Relaxed structures: Fm-3m Al(110) on R-3m BaNiF6(11-20)

5 cells of Al(110) on 2 of BaNiF6(11-20), with [1-11] along [0001]; the film is strained by +3.1% and +0.3% in the plane and −1.0% along its normal. The learned potential PET-MAD placed the film on the substrate, for up to three pairs of terminations. DFT then relaxed up to 6 Å on each side of the interface, with the rest of the substrate held and the rest of the film rigid, and the same atoms of each slab alone.

The interface (Al45Ba10F60Ni10), relaxed in r2SCAN+rVV10:
125
Lattice="3.3347 6.0555 0 -6.2192 6.0555 0 0 0 44.8" pbc="T T F"
F 0.537 2.413 7.281
F -2.017 3.671 7.256
F -0.905 8.469 7.281
F -3.459 9.726 7.256
F -3.775 7.481 8.446
F 1.002 7.481 8.446
Ni -3.11 3.035 8.481
Ni 1.667 3.035 8.481
F -3.887 4.644 8.482
F 0.89 4.644 8.482
Ba 0 0.008 8.627
Ba -1.442 6.064 8.627
F -1.971 3.627 9.745
F -3.414 9.682 9.745
F 0.564 2.427 9.768
F -0.879 8.482 9.768
F -4.966 5.481 10.978
F -0.189 5.481 10.978
F -2.711 6.65 10.97
F 2.066 6.649 10.97
Ba -0.723 3.031 12.178
F -3.087 4.447 12.198
F 1.69 4.447 12.198
Ni -3.832 6.06 12.219
Ni 0.945 6.06 12.219
F -4.576 7.672 12.216
F 0.201 7.672 12.216
Ba -2.165 9.086 12.178
F -4.968 5.472 13.454
F -0.191 5.472 13.454
F -2.694 6.639 13.454
F 2.084 6.639 13.454
F 0.53 2.445 14.601
F -1.972 3.611 14.601
F -0.912 8.5 14.601
F -3.415 9.666 14.601
Ba 0 0 15.839
Ni -3.11 3.028 15.839
Ni 1.667 3.028 15.839
F -3.851 4.645 15.839
F 0.926 4.645 15.839
Ba -1.442 6.056 15.839
F -3.811 7.466 15.839
F 0.966 7.466 15.839
F 0.53 2.445 17.078
F -1.972 3.611 17.078
F -0.912 8.5 17.078
F -3.415 9.666 17.078
F -4.968 5.472 18.225
F -0.191 5.472 18.225
F -2.694 6.639 18.225
F 2.084 6.639 18.225
Ba -0.727 3.023 19.425
F 1.741 4.409 19.441
Ba -2.144 9.054 19.433
F -3.064 4.431 19.46
Ni -3.829 6.039 19.467
Ni 0.977 6.022 19.465
F -4.603 7.648 19.526
F 0.195 7.633 19.575
F -4.949 5.374 20.734
F 2.135 6.628 20.715
F -0.086 5.358 20.762
F -2.726 6.67 20.761
F -1.892 3.866 21.948
F 0.403 2.39 22.096
F -1.286 8.645 22.1
F -3.772 9.816 22.213
Ba -6.169 6.014 22.812
Ba -1.283 6.239 22.834
F 1.06 7.661 23.131
Ni -3.037 3.236 23.17
Ni 1.365 3.065 23.4
F -3.744 4.883 23.418
F 0.173 2.312 24.676
F -2.86 7.149 24.849
F -3.774 9.769 24.803
F -0.543 8.647 24.855
F -1.458 4.282 24.995
F 1.005 5.709 25.003
Al -0.697 3.146 26.009
Al 1.866 4.755 26.149
Al -2.84 7.154 26.538
Al -0.22 8.407 26.536
Al -5.334 5.983 26.737
Al 1.26 2.445 27.832
Al -0.588 5.988 27.833
Al 1.969 7.243 27.801
Al -3.114 4.747 27.887
Al -2.364 9.569 27.893
Al -0.939 3.583 29.244
Al 1.641 4.832 29.197
Al -2.764 7.191 29.345
Al -0.179 8.4 29.343
Al -5.332 5.992 29.364
Al 1.257 2.398 30.672
Al -3.138 4.772 30.703
Al -0.558 5.986 30.693
Al 2.018 7.21 30.685
Al -2.399 9.633 30.696
Al -0.945 3.58 32.082
Al 1.632 4.791 32.082
Al -5.344 6.002 32.082
Al -2.766 7.213 32.082
Al -0.188 8.424 32.082
Al 1.253 2.367 33.504
Al -3.145 4.789 33.504
Al -0.568 6 33.504
Al 2.01 7.211 33.504
Al -2.388 9.633 33.504
Al -0.947 3.578 34.85
Al 1.631 4.789 34.85
Al -5.345 6 34.85
Al -2.767 7.211 34.85
Al -0.19 8.422 34.85
Al 1.245 2.364 36.319
Al -3.154 4.786 36.319
Al -0.576 5.997 36.319
Al 2.002 7.208 36.319
Al -2.397 9.63 36.319
Al -0.954 3.573 37.592
Al 1.624 4.784 37.592
Al -5.352 5.995 37.592
Al -2.774 7.207 37.592
Al -0.196 8.418 37.592

The strained slab of Fm-3m Al(110) alone (Al45), relaxed in r2SCAN+rVV10:
45
Lattice="3.3347 6.0555 0 -6.2192 6.0555 0 0 0 25.6" pbc="T T F"
Al -0.909 3.542 7.242
Al 1.669 4.753 7.242
Al -5.306 5.964 7.242
Al -2.729 7.175 7.242
Al -0.151 8.387 7.243
Al -3.107 4.754 8.56
Al -0.529 5.965 8.56
Al 2.049 7.176 8.56
Al -4.928 8.387 8.56
Al -2.35 9.598 8.56
Al -0.906 3.543 10.002
Al 1.672 4.755 10.002
Al -5.304 5.966 10.002
Al -2.726 7.177 10.002
Al -0.149 8.388 10.002
Al -3.104 4.755 11.381
Al -0.526 5.966 11.381
Al 2.052 7.177 11.381
Al -4.925 8.388 11.381
Al -2.347 9.599 11.381
Al -0.903 3.545 12.793
Al 1.675 4.756 12.793
Al -5.301 5.967 12.793
Al -2.723 7.178 12.793
Al -0.146 8.389 12.793
Al -3.103 4.754 14.214
Al -0.525 5.965 14.214
Al 2.053 7.176 14.214
Al -4.923 8.387 14.214
Al -2.346 9.598 14.214
Al -0.904 3.542 15.56
Al 1.674 4.753 15.56
Al -5.302 5.965 15.56
Al -2.725 7.176 15.56
Al -0.147 8.387 15.56
Al -3.111 4.751 17.03
Al -0.533 5.962 17.03
Al 2.045 7.173 17.03
Al -4.932 8.384 17.03
Al -2.354 9.595 17.03
Al -0.911 3.538 18.303
Al 1.667 4.749 18.303
Al -5.309 5.96 18.303
Al -2.732 7.171 18.303
Al -0.154 8.382 18.303
